Relaxed structures: P6222 NbSi2(10-10) on P42/mnm MnF2(100)

1 cell of NbSi2(10-10) on 2 of MnF2(100), with [1-210] along [010]; the film is strained by +1.1% and +0.1% in the plane and +0.0% along its normal. The learned potential PET-MAD placed the film on the substrate, for up to three pairs of terminations. DFT then relaxed up to 6 Å on each side of the interface, with the rest of the substrate held and the rest of the film rigid, and the same atoms of each slab alone.

The interface (32 F, 16 Mn, 9 Nb and 18 Si atoms), relaxed in r2SCAN+rVV10:
75
Lattice="0 4.8354 0 -6.5793 0 0 0 0 44.8" pbc="T T F"
F -3.29 1.47 6.746
F 0 1.47 6.746
Mn -4.934 2.418 7.694
Mn -1.645 2.418 7.694
F -3.29 3.366 8.642
F 0 3.366 8.642
F -4.934 0.948 9.163
F -1.645 0.948 9.163
Mn -3.29 0 10.111
Mn 0 0 10.111
F -4.934 3.887 11.059
F -1.645 3.887 11.059
F -3.29 1.47 11.581
F 0 1.47 11.581
Mn -4.934 2.418 12.529
Mn -1.645 2.418 12.529
F -3.29 3.366 13.477
F 0 3.366 13.477
F -4.934 0.948 13.999
F -1.645 0.948 13.999
Mn -3.29 0 14.947
Mn 0 0 14.947
F -4.934 3.887 15.895
F -1.645 3.887 15.895
F -3.29 1.47 16.416
F 0 1.47 16.416
Mn -4.934 2.418 17.364
Mn -1.645 2.418 17.364
F -3.29 3.366 18.313
F 0 3.366 18.313
F -4.934 0.948 18.834
F -1.645 0.948 18.834
Mn -3.29 0 19.782
Mn 0 0 19.782
F -1.635 3.837 20.666
F -4.943 3.852 20.698
F -3.317 1.438 21.287
F -6.548 1.451 21.293
Mn -1.644 2.362 22.159
Mn -4.932 2.499 22.258
F -3.188 3.507 22.958
F -0.103 3.437 23.102
F -4.953 0.829 23.54
F -1.664 0.95 23.807
Mn -3.357 0.017 24.578
Mn -6.55 4.803 24.657
F -4.834 3.21 24.85
F -1.849 3.528 25.434
Nb -4.435 2.118 26.567
Si -6.454 0.834 27.078
Si -2.142 3.222 27.192
Si -4.274 4.549 27.63
Nb -2.088 0.863 28.444
Nb -6.441 3.228 28.485
Si -4.26 2.05 29.293
Si -6.462 0.892 29.865
Si -2.082 3.202 29.891
Nb -4.277 4.462 30.547
Si -2.075 0.894 31.164
Si -6.457 3.184 31.181
Si -4.269 2.041 31.867
Nb -6.461 0.836 32.6
Nb -2.082 3.252 32.602
Si -4.271 4.465 33.379
Si -2.097 0.779 33.998
Si -6.443 3.313 33.995
Nb -4.27 2.045 34.641
Si -6.491 0.774 35.259
Si -2.049 3.323 35.258
Si -4.273 4.463 36.102
Nb -2.065 0.87 36.701
Nb -6.478 3.208 36.699
Si -4.27 2.043 37.414
Si -6.217 0.669 37.793
Si -2.314 3.405 37.799

The strained slab of P6222 NbSi2(10-10) alone (9 Nb and 18 Si atoms), relaxed in r2SCAN+rVV10:
27
Lattice="0 4.8354 0 -6.5793 0 0 0 0 25.6" pbc="T T F"
Nb -4.171 2.334 7.214
Si -6.331 1.213 7.679
Si -2.01 3.452 7.68
Si -4.171 4.752 8.255
Nb -1.989 1.107 9.02
Nb -6.352 3.558 9.019
Si -4.17 2.334 9.845
Si -6.352 1.195 10.412
Si -1.99 3.472 10.412
Nb -4.171 4.752 11.108
Si -1.972 1.186 11.73
Si -6.37 3.481 11.73
Si -4.17 2.334 12.432
Nb -6.36 1.126 13.159
Nb -1.981 3.542 13.162
Si -4.171 4.755 13.939
Si -1.996 1.069 14.557
Si -6.342 3.603 14.555
Nb -4.17 2.335 15.201
Si -6.39 1.064 15.819
Si -1.948 3.612 15.817
Si -4.173 4.753 16.662
Nb -1.964 1.159 17.26
Nb -6.377 3.498 17.259
Si -4.169 2.333 17.974
Si -6.117 0.959 18.353
Si -2.213 3.695 18.359

The interface (32 F, 16 Mn, 9 Nb and 18 Si atoms), relaxed in r2SCAN+rVV10:
75
Lattice="0 4.8354 0 -6.5793 0 0 0 0 44.8" pbc="T T F"
F -3.29 1.47 6.618
F 0 1.47 6.618
Mn -4.934 2.418 7.566
Mn -1.645 2.418 7.566
F -3.29 3.366 8.514
F 0 3.366 8.514
F -4.934 0.948 9.036
F -1.645 0.948 9.036
Mn -3.29 0 9.984
Mn 0 0 9.984
F -4.934 3.887 10.932
F -1.645 3.887 10.932
F -3.29 1.47 11.453
F 0 1.47 11.453
Mn -4.934 2.418 12.402
Mn -1.645 2.418 12.402
F -3.29 3.366 13.35
F 0 3.366 13.35
F -4.934 0.948 13.871
F -1.645 0.948 13.871
Mn -3.29 0 14.819
Mn 0 0 14.819
F -4.934 3.887 15.767
F -1.645 3.887 15.767
F -3.29 1.47 16.289
F 0 1.47 16.289
Mn -4.934 2.418 17.237
Mn -1.645 2.418 17.237
F -3.29 3.366 18.185
F 0 3.366 18.185
F -4.934 0.948 18.707
F -1.645 0.948 18.707
Mn -3.29 0 19.655
Mn 0 0 19.655
F -4.942 3.853 20.584
F -1.639 3.854 20.552
F -6.564 1.454 21.147
F -3.313 1.429 21.171
Mn -1.654 2.411 22.037
Mn -4.934 2.432 22.111
F -3.258 3.492 22.883
F -0.039 3.381 22.991
F -1.624 0.925 23.525
F -4.968 0.916 23.6
Mn -3.259 0.101 24.46
Mn -0.105 4.689 24.563
F -4.788 3.504 24.968
F -1.882 3.58 25.28
Si -4.607 2.583 26.476
Si -6.522 1.169 26.672
Nb -2.144 2.37 27.237
Si -6.442 3.586 27.77
Si -4.091 1.037 28.252
Si -2.027 4.721 28.451
Nb -6.443 1.093 29.288
Nb -4.264 3.498 29.256
Si -2.047 2.315 30.035
Si -6.447 3.468 30.678
Si -4.27 1.177 30.758
Nb -2.062 4.728 31.321
Si -6.459 1.163 32.014
Si -4.268 3.465 32.013
Si -2.078 2.314 32.671
Nb -4.267 1.106 33.404
Nb -6.467 3.523 33.404
Si -2.078 4.734 34.192
Si -6.441 1.044 34.839
Si -4.29 3.586 34.836
Nb -2.077 2.314 35.426
Si -4.228 1.04 36.24
Si -6.504 3.589 36.239
Si -2.077 4.735 36.813
Nb -6.462 1.172 37.466
Nb -4.269 3.458 37.465
Si -2.073 2.317 38.144

The strained slab of P6222 NbSi2(10-10) alone (9 Nb and 18 Si atoms), relaxed in r2SCAN+rVV10:
27
Lattice="0 4.8354 0 -6.5793 0 0 0 0 25.6" pbc="T T F"
Si -6.422 1.429 6.926
Si -4.408 2.769 6.925
Nb -2.125 2.099 7.83
Si -4.298 0.868 8.435
Si -6.532 3.331 8.434
Si -2.126 4.517 8.926
Nb -6.515 0.898 9.736
Nb -4.316 3.3 9.736
Si -2.125 2.099 10.527
Si -4.321 0.952 11.166
Si -6.51 3.247 11.167
Nb -2.126 4.517 11.785
Si -6.51 0.948 12.479
Si -4.319 3.25 12.479
Si -2.128 2.099 13.136
Nb -4.318 0.891 13.869
Nb -6.517 3.308 13.87
Si -2.129 4.519 14.657
Si -6.491 0.829 15.305
Si -4.341 3.37 15.301
Nb -2.128 2.099 15.891
Si -4.279 0.825 16.706
Si -6.555 3.374 16.704
Si -2.128 4.52 17.278
Nb -6.513 0.957 17.931
Nb -4.32 3.243 17.931
Si -2.124 2.102 18.609

The interface (32 F, 16 Mn, 9 Nb and 18 Si atoms), relaxed in r2SCAN+rVV10:
75
Lattice="0 4.8354 0 -6.5793 0 0 0 0 44.8" pbc="T T F"
F -3.29 1.47 6.564
F 0 1.47 6.564
Mn -4.934 2.418 7.512
Mn -1.645 2.418 7.512
F -3.29 3.366 8.46
F 0 3.366 8.46
F -4.934 0.948 8.982
F -1.645 0.948 8.982
Mn -3.29 0 9.93
Mn 0 0 9.93
F -4.934 3.887 10.878
F -1.645 3.887 10.878
F -3.29 1.47 11.399
F 0 1.47 11.399
Mn -4.934 2.418 12.347
Mn -1.645 2.418 12.347
F -3.29 3.366 13.295
F 0 3.366 13.295
F -4.934 0.948 13.817
F -1.645 0.948 13.817
Mn -3.29 0 14.765
Mn 0 0 14.765
F -4.934 3.887 15.713
F -1.645 3.887 15.713
F -3.29 1.47 16.235
F 0 1.47 16.235
Mn -4.934 2.418 17.183
Mn -1.645 2.418 17.183
F -3.29 3.366 18.131
F 0 3.366 18.131
F -4.934 0.948 18.652
F -1.645 0.948 18.652
Mn -3.29 0 19.601
Mn 0 0 19.601
F -4.946 3.813 20.467
F -1.639 3.843 20.493
F -0.025 1.436 21.116
F -3.274 1.383 21.177
Mn -4.95 2.369 21.996
Mn -1.632 2.508 22.057
F -3.367 3.537 22.709
F -6.496 3.473 22.887
F -1.587 1.044 23.507
F -4.994 0.962 23.671
Mn -3.244 0.066 24.269
Mn -0.082 4.742 24.542
F -1.78 3.638 24.815
F -4.682 3.456 25.12
Si -0.461 1.002 26.789
Si -4.46 3.559 26.854
Si -2.455 2.233 27.413
Nb -4.672 1.057 28.038
Nb -0.235 3.452 28.058
Si -2.45 4.673 28.72
Si -0.292 0.986 29.428
Si -4.649 3.552 29.484
Nb -2.463 2.258 30.143
Si -4.661 0.997 30.736
Si -0.28 3.527 30.753
Si -2.464 4.684 31.405
Nb -0.275 1.055 32.175
Nb -4.655 3.474 32.173
Si -2.465 2.269 32.927
Si -4.663 1.123 33.589
Si -0.264 3.41 33.591
Nb -2.464 4.684 34.21
Si -0.272 1.095 34.918
Si -4.654 3.436 34.92
Si -2.465 2.265 35.485
Nb -4.637 1.074 36.29
Nb -0.294 3.451 36.291
Si -2.466 4.682 37.077
Si -0.257 1.118 37.702
Si -4.659 3.407 37.694
Nb -2.458 2.266 38.097

The strained slab of P6222 NbSi2(10-10) alone (9 Nb and 18 Si atoms), relaxed in r2SCAN+rVV10:
27
Lattice="0 4.8354 0 -6.5793 0 0 0 0 25.6" pbc="T T F"
Si -0.647 1.128 7.204
Si -4.523 3.799 7.204
Si -2.585 2.464 7.7
Nb -4.8 1.283 8.302
Nb -0.371 3.644 8.302
Si -2.585 0.046 9.022
Si -0.397 1.186 9.736
Si -4.773 3.742 9.736
Nb -2.585 2.464 10.414
Si -4.767 1.199 11.013
Si -0.403 3.728 11.013
Si -2.585 0.046 11.686
Nb -0.395 1.254 12.44
Nb -4.775 3.673 12.438
Si -2.585 2.467 13.192
Si -4.783 1.321 13.854
Si -0.384 3.608 13.856
Nb -2.584 0.047 14.475
Si -0.392 1.293 15.183
Si -4.774 3.634 15.185
Si -2.585 2.464 15.75
Nb -4.757 1.272 16.555
Nb -0.414 3.65 16.555
Si -2.586 0.045 17.342
Si -0.377 1.317 17.967
Si -4.779 3.606 17.959
Nb -2.578 2.464 18.362
